Relaxed structures: Fm-3m CaSe(100) on R3m GeTe(11-20)

6 cells of CaSe(100) on 4 of GeTe(11-20), with [001] along [2-201]; the film is strained by +2.5% and −3.8% in the plane and +0.4% along its normal. The learned potential PET-MAD placed the film on the substrate, for up to three pairs of terminations. DFT then relaxed up to 6 Å on each side of the interface, with the rest of the substrate held and the rest of the film rigid, and the same atoms of each slab alone.

The interface (42 Ca, 44 Ge, 42 Se and 44 Te atoms), relaxed in r2SCAN+rVV10:
172
Lattice="0.281 6.0019 0 -17.278 0 0 0 0 56" pbc="T T F"
Te -13.173 2.761 6.999
Te -8.854 2.761 6.999
Te -4.534 2.761 6.999
Te -0.215 2.761 6.999
Ge -13.258 0.068 7.268
Ge -8.939 0.068 7.268
Ge -4.619 0.068 7.268
Ge -0.3 0.068 7.268
Ge -15.198 2.937 8.879
Ge -10.879 2.937 8.879
Ge -6.559 2.937 8.879
Ge -2.24 2.937 8.879
Te -15.194 5.783 9.072
Te -10.875 5.783 9.072
Te -6.555 5.783 9.072
Te -2.236 5.783 9.072
Ge -13.045 0.078 11.344
Ge -8.726 0.078 11.344
Ge -4.406 0.078 11.344
Ge -0.087 0.078 11.344
Te -13.136 2.795 11.265
Te -8.817 2.795 11.265
Te -4.497 2.795 11.265
Te -0.178 2.795 11.265
Ge -14.996 2.988 13.329
Ge -10.677 2.988 13.329
Ge -6.358 2.988 13.329
Ge -2.038 2.988 13.329
Te -15.145 5.795 13.329
Te -10.825 5.795 13.329
Te -6.506 5.795 13.329
Te -2.186 5.795 13.329
Te -13.126 2.794 15.417
Te -8.806 2.794 15.417
Te -4.487 2.794 15.417
Te -0.167 2.794 15.417
Ge -12.696 5.989 15.417
Ge -8.377 5.989 15.417
Ge -4.057 5.989 15.417
Ge 0.262 5.989 15.417
Ge -14.996 2.988 17.506
Ge -10.677 2.988 17.506
Ge -6.358 2.988 17.506
Ge -2.038 2.988 17.506
Te -15.145 5.795 17.506
Te -10.825 5.795 17.506
Te -6.506 5.795 17.506
Te -2.186 5.795 17.506
Te -13.126 2.794 19.594
Te -8.806 2.794 19.594
Te -4.487 2.794 19.594
Te -0.167 2.794 19.594
Ge -12.696 5.989 19.594
Ge -8.377 5.989 19.594
Ge -4.057 5.989 19.594
Ge 0.262 5.989 19.594
Ge -14.996 2.988 21.682
Ge -10.677 2.988 21.682
Ge -6.358 2.988 21.682
Ge -2.038 2.988 21.682
Te -15.145 5.795 21.682
Te -10.825 5.795 21.682
Te -6.506 5.795 21.682
Te -2.186 5.795 21.682
Ge -4.433 0.07 23.638
Ge -8.748 0.062 23.704
Ge -0.08 0.071 23.657
Te -4.482 2.776 23.696
Te -0.164 2.786 23.719
Ge -13.007 0.031 23.757
Te -13.173 2.783 23.82
Te -8.836 2.779 23.781
Ge -2.292 2.915 25.927
Te -15.261 5.788 25.93
Ge -15.199 2.934 26
Ge -10.825 2.952 26.03
Ge -6.533 2.963 25.959
Te -10.897 5.789 25.966
Te -6.519 5.804 26.007
Te -2.251 5.757 25.95
Ge -13.333 0.043 27.834
Ge -0.347 0.083 27.784
Ge -4.568 0.156 27.773
Te -4.477 2.806 27.763
Te -13.226 2.739 27.933
Te -0.429 2.735 27.896
Te -8.712 2.804 27.904
Ge -8.817 0.102 27.977
Se -7.737 5.783 30.845
Se -13.5 5.773 31.012
Se -1.986 5.767 30.987
Ca -7.891 2.77 31.113
Ca -2.106 2.762 31.063
Se -10.774 2.749 31.187
Se -16.493 2.758 31.235
Ca -13.647 2.766 31.162
Ca -10.64 5.749 31.213
Ca -16.393 5.753 31.188
Ca -4.837 5.75 31.166
Se -5.023 2.753 31.256
Ca -1.987 5.763 34.04
Ca -16.527 2.759 34.107
Se -13.639 2.765 34.116
Ca -10.769 2.758 34.09
Se -7.892 2.768 34.08
Ca -5 2.756 34.112
Se -2.124 2.762 34.075
Se -16.383 5.76 34.101
Ca -13.509 5.767 34.074
Se -10.612 5.759 34.093
Ca -7.737 5.769 34.079
Se -4.877 5.757 34.093
Se -16.524 2.762 37.049
Ca -13.644 2.762 37.049
Se -10.764 2.762 37.049
Ca -7.885 2.762 37.049
Se -5.005 2.762 37.049
Ca -2.125 2.762 37.049
Ca -16.383 5.763 37.049
Se -13.504 5.763 37.049
Ca -10.624 5.763 37.049
Se -7.744 5.763 37.049
Ca -4.865 5.763 37.049
Se -1.985 5.763 37.049
Ca -16.524 2.762 40.021
Se -13.644 2.762 40.021
Ca -10.764 2.762 40.021
Se -7.885 2.762 40.021
Ca -5.005 2.762 40.021
Se -2.125 2.762 40.021
Se -16.383 5.763 40.021
Ca -13.504 5.763 40.021
Se -10.624 5.763 40.021
Ca -7.744 5.763 40.021
Se -4.865 5.763 40.021
Ca -1.985 5.763 40.021
Se -16.524 2.762 42.993
Ca -13.644 2.762 42.993
Se -10.764 2.762 42.993
Ca -7.885 2.762 42.993
Se -5.005 2.762 42.993
Ca -2.125 2.762 42.993
Ca -16.383 5.763 42.993
Se -13.504 5.763 42.993
Ca -10.624 5.763 42.993
Se -7.744 5.763 42.993
Ca -4.865 5.763 42.993
Se -1.985 5.763 42.993
Se -13.641 2.762 45.936
Se -7.882 2.762 45.936
Se -2.123 2.762 45.936
Se -16.381 5.763 45.936
Se -10.621 5.763 45.936
Se -4.862 5.763 45.936
Ca -16.519 2.766 45.975
Ca -10.76 2.766 45.975
Ca -5.001 2.766 45.975
Ca -13.499 5.767 45.975
Ca -7.74 5.767 45.975
Ca -1.98 5.767 45.975
Ca -13.642 2.764 48.836
Ca -7.882 2.764 48.836
Ca -2.123 2.764 48.836
Ca -16.381 5.765 48.836
Ca -10.621 5.765 48.836
Ca -4.862 5.765 48.836
Se -16.521 2.764 48.955
Se -10.761 2.764 48.955
Se -5.002 2.764 48.955
Se -13.501 5.765 48.955
Se -7.741 5.765 48.955
Se -1.982 5.765 48.955

The strained slab of Fm-3m CaSe(100) alone (42 Ca and 42 Se atoms), relaxed in r2SCAN+rVV10:
84
Lattice="0.281 6.0019 0 -17.278 0 0 0 0 32" pbc="T T F"
Se -16.529 2.75 7.07
Se -10.768 2.748 7.07
Se -5.01 2.749 7.07
Se -13.508 5.749 7.066
Se -1.988 5.748 7.069
Se -7.747 5.75 7.071
Ca -13.648 2.749 7.185
Ca -7.889 2.748 7.187
Ca -2.131 2.747 7.187
Ca -16.387 5.749 7.186
Ca -10.628 5.745 7.188
Ca -4.87 5.748 7.189
Ca -16.531 2.746 10.042
Ca -10.77 2.746 10.042
Ca -5.012 2.745 10.044
Ca -13.509 5.748 10.045
Ca -7.75 5.747 10.044
Ca -1.991 5.747 10.042
Se -13.651 2.748 10.085
Se -7.891 2.748 10.085
Se -2.132 2.746 10.086
Se -16.389 5.748 10.084
Se -10.631 5.748 10.086
Se -4.871 5.748 10.087
Se -16.53 2.746 13.028
Ca -13.65 2.746 13.028
Se -10.771 2.746 13.028
Ca -7.891 2.746 13.028
Se -5.011 2.746 13.028
Ca -2.132 2.746 13.028
Ca -16.39 5.747 13.028
Se -13.51 5.747 13.028
Ca -10.63 5.747 13.028
Se -7.75 5.747 13.028
Ca -4.871 5.747 13.028
Se -1.991 5.747 13.028
Ca -16.53 2.746 16
Se -13.65 2.746 16
Ca -10.771 2.746 16
Se -7.891 2.746 16
Ca -5.011 2.746 16
Se -2.132 2.746 16
Se -16.39 5.747 16
Ca -13.51 5.747 16
Se -10.63 5.747 16
Ca -7.75 5.747 16
Se -4.871 5.747 16
Ca -1.991 5.747 16
Se -16.53 2.746 18.972
Ca -13.65 2.746 18.972
Se -10.771 2.746 18.972
Ca -7.891 2.746 18.972
Se -5.011 2.746 18.972
Ca -2.132 2.746 18.972
Ca -16.39 5.747 18.972
Se -13.51 5.747 18.972
Ca -10.63 5.747 18.972
Se -7.75 5.747 18.972
Ca -4.871 5.747 18.972
Se -1.991 5.747 18.972
Se -13.648 2.747 21.915
Se -7.888 2.747 21.915
Se -2.129 2.747 21.915
Se -16.387 5.747 21.915
Se -10.628 5.747 21.915
Se -4.868 5.747 21.915
Ca -16.526 2.751 21.954
Ca -10.766 2.751 21.954
Ca -5.007 2.751 21.954
Ca -13.505 5.752 21.954
Ca -7.746 5.752 21.954
Ca -1.987 5.752 21.954
Ca -13.648 2.749 24.816
Ca -7.888 2.749 24.816
Ca -2.129 2.749 24.816
Ca -16.387 5.75 24.816
Ca -10.627 5.75 24.816
Ca -4.868 5.75 24.816
Se -16.527 2.748 24.934
Se -10.768 2.748 24.934
Se -5.008 2.748 24.934
Se -13.507 5.749 24.934
Se -7.748 5.749 24.934
Se -1.988 5.749 24.934
